Relaxed structures from a DFT study of BN adsorbed on Ru(0001)

They can include metastable forms and reference structures, such as a clean host or a free molecule. Learned potentials proposed many of the starting structures, and made any amorphous part.

A slab (BNRu64), relaxed in rev-vdW-DF2 with the first 32 atoms held:
66
Lattice="10.8425 0 0 -5.4212 9.3898 0 0 0 20" pbc="T T F"
Ru 0 1.565 6
Ru 2.711 1.565 6
Ru 5.421 1.565 6
Ru 8.132 1.565 6
Ru -1.355 3.912 6
Ru 1.355 3.912 6
Ru 4.066 3.912 6
Ru 6.777 3.912 6
Ru -2.711 6.26 6
Ru 0 6.26 6
Ru 2.711 6.26 6
Ru 5.421 6.26 6
Ru -4.066 8.607 6
Ru -1.355 8.607 6
Ru 1.355 8.607 6
Ru 4.066 8.607 6
Ru 1.355 0.783 8.138
Ru 4.066 0.783 8.138
Ru 6.777 0.783 8.138
Ru 9.487 0.783 8.138
Ru 0 3.13 8.138
Ru 2.711 3.13 8.138
Ru 5.421 3.13 8.138
Ru 8.132 3.13 8.138
Ru -1.355 5.477 8.138
Ru 1.355 5.477 8.138
Ru 4.066 5.477 8.138
Ru 6.777 5.477 8.138
Ru -2.711 7.825 8.138
Ru 0 7.825 8.138
Ru 2.711 7.825 8.138
Ru 5.421 7.825 8.138
Ru 4.06 3.924 10.248
Ru 6.783 3.914 10.232
Ru 1.361 8.602 10.248
Ru 0.009 1.563 10.265
Ru 2.715 1.563 10.266
Ru 5.429 1.565 10.291
Ru 8.137 1.565 10.294
Ru -1.337 3.925 10.251
Ru 1.364 3.906 10.268
Ru 5.447 6.25 10.29
Ru -2.722 6.252 10.287
Ru 0.015 6.267 10.272
Ru 2.71 6.265 10.272
Ru -4.059 8.603 10.267
Ru -1.347 8.598 10.274
Ru 4.071 8.599 10.275
Ru 1.358 0.778 12.324
Ru 4.038 0.758 12.337
Ru 9.515 0.763 12.339
Ru -0.018 3.136 12.323
Ru 2.736 3.134 12.324
Ru -1.303 5.52 12.323
Ru 1.355 5.461 12.328
Ru 4.027 5.516 12.324
Ru -2.724 7.805 12.337
Ru 0.007 7.844 12.33
Ru 2.716 7.847 12.328
Ru 5.442 7.803 12.334
Ru 6.781 0.802 12.439
Ru 5.274 3.104 12.374
Ru 8.284 3.11 12.373
Ru 6.776 5.475 12.439
N 6.785 3.816 13.672
B 6.779 2.408 13.779

A slab (BNRu64), relaxed in rev-vdW-DF2 with the first 32 atoms held:
66
Lattice="10.8425 0 0 -5.4212 9.3898 0 0 0 20" pbc="T T F"
Ru 0 1.565 6
Ru 2.711 1.565 6
Ru 5.421 1.565 6
Ru 8.132 1.565 6
Ru -1.355 3.912 6
Ru 1.355 3.912 6
Ru 4.066 3.912 6
Ru 6.777 3.912 6
Ru -2.711 6.26 6
Ru 0 6.26 6
Ru 2.711 6.26 6
Ru 5.421 6.26 6
Ru -4.066 8.607 6
Ru -1.355 8.607 6
Ru 1.355 8.607 6
Ru 4.066 8.607 6
Ru 1.355 0.783 8.138
Ru 4.066 0.783 8.138
Ru 6.777 0.783 8.138
Ru 9.487 0.783 8.138
Ru 0 3.13 8.138
Ru 2.711 3.13 8.138
Ru 5.421 3.13 8.138
Ru 8.132 3.13 8.138
Ru -1.355 5.477 8.138
Ru 1.355 5.477 8.138
Ru 4.066 5.477 8.138
Ru 6.777 5.477 8.138
Ru -2.711 7.825 8.138
Ru 0 7.825 8.138
Ru 2.711 7.825 8.138
Ru 5.421 7.825 8.138
Ru 0.009 1.562 10.269
Ru 2.714 1.556 10.273
Ru 5.432 1.557 10.275
Ru 8.137 1.562 10.268
Ru -1.347 3.904 10.265
Ru 1.349 3.925 10.252
Ru 4.073 3.918 10.254
Ru 6.795 3.926 10.254
Ru 2.729 6.246 10.275
Ru 5.418 6.248 10.274
Ru -2.693 6.267 10.277
Ru -0.002 6.264 10.275
Ru -4.056 8.597 10.271
Ru -1.349 8.616 10.282
Ru 1.358 8.598 10.272
Ru 4.074 8.6 10.266
Ru 1.31 0.74 12.335
Ru 6.822 0.747 12.335
Ru 9.489 0.775 12.324
Ru 0.032 3.134 12.323
Ru 8.107 3.135 12.321
Ru -1.354 5.458 12.333
Ru 1.332 5.501 12.329
Ru 6.812 5.504 12.326
Ru -2.702 7.835 12.334
Ru 0.003 7.834 12.331
Ru 2.725 7.806 12.335
Ru 5.411 7.808 12.337
Ru 4.071 0.863 12.428
Ru 2.594 3.069 12.361
Ru 5.544 3.076 12.36
Ru 4.068 5.505 12.438
B 4.071 3.883 13.749
N 4.066 2.482 13.806
